Relaxed surfaces of Ni2SiBe (P21)

Miller indices refer to the conventional cell with roughly a = 4.4 Å, b = 4.4 Å, c = 4.4 Å, beta = 90.3°. A slab's termination, or an adsorbate's site, needn't be the most stable one. Unless it was free, the lattice is the bulk crystal's, which may come from another functional.

A (100) slab (6 Be, 12 Ni and 6 Si atoms), relaxed in r2SCAN:
24
Lattice="4.2946 0 0 0 4.3328 0 0 0 25.6016" pbc="T T F"
Si 1.535 2.797 7.144
Ni 3.753 3.668 7.13
Ni 1.7 0.639 7.874
Be 3.899 1.46 7.872
Ni 2.604 2.799 9.158
Be 0.397 3.699 9.175
Si 2.644 0.668 9.944
Ni 0.488 1.561 10.007
Ni 3.873 3.717 11.297
Si 1.716 2.837 11.378
Be 3.965 1.514 12.143
Ni 1.749 0.636 12.17
Ni 2.668 2.803 13.432
Be 0.452 3.681 13.459
Si 2.701 0.671 14.224
Ni 0.544 1.55 14.305
Ni 3.928 3.728 15.595
Si 1.773 2.835 15.658
Ni 1.813 0.633 16.444
Be 4.02 1.533 16.427
Ni 2.717 2.805 17.728
Be 0.518 3.626 17.729
Si 2.881 0.631 18.458
Ni 0.663 1.502 18.472

A (100) slab (6 Be, 12 Ni and 6 Si atoms), relaxed in r2SCAN:
24
Lattice="4.2946 0 0 0 4.3328 0 0 0 25.6366" pbc="T T F"
Ni 2.664 2.785 7.181
Be 0.588 3.675 7.286
Si 2.598 0.63 7.692
Ni 0.465 1.527 7.897
Ni 3.863 3.746 9.21
Si 1.706 2.81 9.267
Ni 1.736 0.621 10.037
Be 3.947 1.517 10.02
Ni 2.661 2.801 11.309
Be 0.446 3.675 11.346
Si 2.702 0.666 12.096
Ni 0.546 1.544 12.17
Si 1.755 2.833 13.541
Ni 3.912 3.71 13.466
Ni 1.797 0.634 14.328
Be 4.012 1.508 14.291
Ni 2.721 2.787 15.599
Be 0.511 3.683 15.616
Si 2.752 0.643 16.37
Ni 0.595 1.58 16.426
Ni 3.992 3.693 17.739
Si 1.86 2.796 17.945
Be 3.869 1.509 18.35
Ni 1.794 0.619 18.455

A (010) slab (6 Be, 12 Ni and 6 Si atoms), relaxed in r2SCAN with the first 8 atoms held:
24
Lattice="4.2946 0 0 0.0407 4.298 0 0 0 25.7244" pbc="T T F"
Ni 3.833 0.636 11.323
Be 0.404 2.799 11.362
Si 1.681 0.708 12.194
Ni 2.627 2.768 12.235
Be 3.931 1.499 13.529
Ni 0.503 3.662 13.489
Ni 1.708 1.53 14.402
Si 2.655 3.59 14.361
Ni 3.842 0.544 7.187
Be 0.421 2.6 7.319
Si 1.705 0.682 7.739
Ni 2.62 2.764 7.913
Be 3.906 1.508 9.236
Ni 0.52 3.673 9.204
Si 2.654 3.593 10.024
Ni 1.694 1.52 10.051
Ni 3.826 0.642 15.671
Be 0.408 2.801 15.694
Si 1.67 0.713 16.524
Ni 2.635 2.794 16.546
Be 3.946 1.507 17.832
Ni 0.477 3.659 17.836
Ni 1.768 1.594 18.623
Si 2.656 3.768 18.646

A (10-2) slab (12 Be, 24 Ni and 12 Si atoms), relaxed in r2SCAN:
48
Lattice="4.3328 0 0 0 9.6458 0 0 0 24.0609" pbc="T T F"
Ni 0.676 2.357 7.089
Si 1.521 7.216 7.105
Ni 1.509 9.465 7.171
Si 3.647 0.587 7.325
Be 0.593 4.63 7.302
Be 2.982 3.185 7.377
Ni 3.702 7.925 7.36
Ni 2.781 5.428 7.594
Si 1.514 1.371 8.927
Ni 0.593 6.169 8.929
Ni 1.556 3.642 9.042
Be 0.652 8.487 9.087
Be 2.817 6.983 9.214
Ni 3.711 2.117 9.307
Si 3.681 4.388 9.435
Ni 2.817 9.285 9.408
Ni 0.622 0.344 10.799
Si 1.496 5.252 10.857
Ni 1.522 7.515 10.949
Be 0.666 2.662 11.02
Be 2.814 1.158 11.113
Ni 3.691 5.989 11.21
Ni 2.782 3.486 11.346
Si 3.652 8.253 11.296
Ni 0.616 4.211 12.715
Si 1.485 9.09 12.765
Ni 1.525 1.708 12.851
Be 0.647 6.539 12.948
Be 2.832 5.035 13.041
Ni 3.688 0.182 13.112
Si 3.663 2.446 13.204
Ni 2.788 7.354 13.262
Si 1.514 3.309 14.626
Ni 0.65 8.058 14.653
Be 0.651 0.715 14.846
Ni 1.544 5.581 14.753
Ni 3.723 4.056 15.019
Be 2.818 8.856 14.974
Ni 2.76 1.529 15.132
Si 3.68 6.326 15.134
Ni 0.614 2.27 16.467
Be 0.816 4.513 16.684
Si 1.48 7.111 16.735
Ni 1.535 9.418 16.701
Be 2.76 3.068 16.759
Ni 3.675 7.879 16.89
Si 3.687 0.481 16.956
Ni 2.842 5.34 16.972

A (10-1) slab (8 Be, 16 Ni and 8 Si atoms), relaxed in r2SCAN:
32
Lattice="4.3328 0 0 0 6.1047 0 0 0 25.6905" pbc="T T F"
Be 0.663 2.552 7.255
Ni 2.797 2.958 7.7
Si 1.546 4.774 7.719
Ni 3.737 5.301 8.177
Ni 1.563 0.817 8.364
Si 3.708 1.316 8.927
Ni 0.583 3.227 9.222
Be 2.815 3.888 9.69
Be 0.663 5.378 10.001
Ni 2.79 6.01 10.554
Si 1.498 1.707 10.664
Ni 3.691 2.285 11.216
Ni 1.525 3.835 11.486
Si 3.66 4.415 11.998
Ni 0.617 0.129 12.106
Be 2.813 0.799 12.653
Be 0.647 2.266 13.038
Ni 2.784 2.936 13.585
Si 1.494 4.755 13.692
Ni 3.691 5.335 14.205
Ni 1.524 0.78 14.475
Si 3.664 1.358 15.026
Ni 0.624 3.16 15.137
Be 2.829 3.791 15.69
Be 0.649 5.282 16
Ni 2.75 5.943 16.468
Si 1.541 1.749 16.763
Ni 3.729 2.248 17.327
Ni 1.57 3.869 17.513
Ni 0.631 0.108 17.991
Si 3.713 4.396 17.972
Be 2.83 0.513 18.436

A (021) slab (12 Be, 24 Ni and 12 Si atoms), relaxed in r2SCAN with the first 16 atoms held:
48
Lattice="4.2982 0 0 -0.0814 9.6198 0 0 0 24.2642" pbc="T T F"
Si 0.724 1.132 10.858
Ni 1.506 5.943 10.904
Ni 0.591 8.438 11.05
Be 1.495 3.565 11.126
Ni 2.792 0.323 11.313
Si 3.574 5.097 11.285
Ni 3.666 2.792 11.472
Be 2.762 7.701 11.466
Ni 1.546 2.109 12.838
Si 0.684 6.918 12.793
Ni 0.632 4.603 12.984
Be 1.454 9.35 13.06
Si 3.615 1.263 13.219
Ni 2.752 6.109 13.247
Be 2.803 3.867 13.4
Ni 3.626 8.578 13.406
Ni 1.44 3.973 7.105
Si 0.608 8.708 7.063
Si 3.543 3.154 7.277
Ni 0.568 6.489 7.279
Be 1.625 1.733 7.417
Ni 2.727 8.007 7.454
Ni 3.733 0.875 7.682
Be 2.688 5.775 7.675
Si 0.648 4.953 8.928
Ni 1.57 0.172 8.957
Ni 0.595 2.663 9.137
Be 1.458 7.403 9.175
Si 3.544 8.922 9.35
Ni 2.748 4.156 9.381
Be 2.785 1.945 9.555
Ni 3.615 6.634 9.563
Si 0.698 3.063 14.725
Ni 1.494 7.901 14.762
Ni 0.646 0.732 14.925
Be 1.509 5.506 14.98
Si 3.611 7.088 15.148
Ni 2.773 2.269 15.158
Be 2.794 0.022 15.305
Ni 3.688 4.758 15.334
Ni 1.543 4.047 16.69
Be 1.372 1.737 16.825
Ni 0.689 6.533 16.815
Si 0.754 8.89 16.856
Be 2.793 5.846 17.025
Ni 2.843 8.058 17.042
Ni 3.608 0.924 17.122
Si 3.686 3.226 17.096

A (210) slab (12 Be, 24 Ni and 12 Si atoms), relaxed in r2SCAN with the first 16 atoms held:
48
Lattice="4.2946 0 0 0.0407 9.6729 0 0 0 24.2351" pbc="T T F"
Ni 0.543 1.034 10.84
Be 4.013 5.829 10.845
Ni 3.914 3.54 11.018
Be 0.485 8.348 11.048
Si 2.695 0.221 11.163
Ni 1.79 5.061 11.261
Ni 2.709 7.551 11.407
Si 1.762 2.792 11.469
Be 4.013 1.947 12.77
Ni 0.584 6.825 12.766
Ni 3.955 9.331 12.943
Be 0.485 4.466 12.973
Si 2.736 6.013 13.088
Ni 1.79 1.179 13.187
Ni 2.709 3.67 13.333
Si 1.803 8.583 13.395
Ni 0.458 8.774 7.121
Si 2.585 7.939 7.211
Ni 3.91 1.619 7.257
Be 3.94 3.783 7.253
Be 0.594 6.521 7.344
Si 1.77 0.876 7.482
Ni 1.775 3.144 7.454
Ni 2.709 5.661 7.648
Be 3.947 0.05 8.946
Ni 0.551 4.924 8.883
Be 0.466 2.518 9.123
Ni 3.89 7.454 9.111
Si 2.678 4.097 9.261
Ni 1.782 8.971 9.33
Ni 2.658 1.757 9.495
Si 1.747 6.706 9.558
Ni 0.571 2.928 14.652
Be 4.05 7.733 14.692
Be 0.518 0.575 14.914
Ni 3.948 5.442 14.853
Si 2.743 2.109 15.025
Ni 1.827 6.966 15.082
Si 1.775 4.684 15.328
Ni 2.778 9.443 15.264
Be 3.996 3.831 16.567
Ni 0.664 8.715 16.62
Be 0.425 6.445 16.695
Ni 3.985 1.549 16.789
Ni 1.864 3.09 16.937
Si 2.831 7.87 16.956
Ni 2.696 5.606 17.101
Si 1.827 0.861 17.194
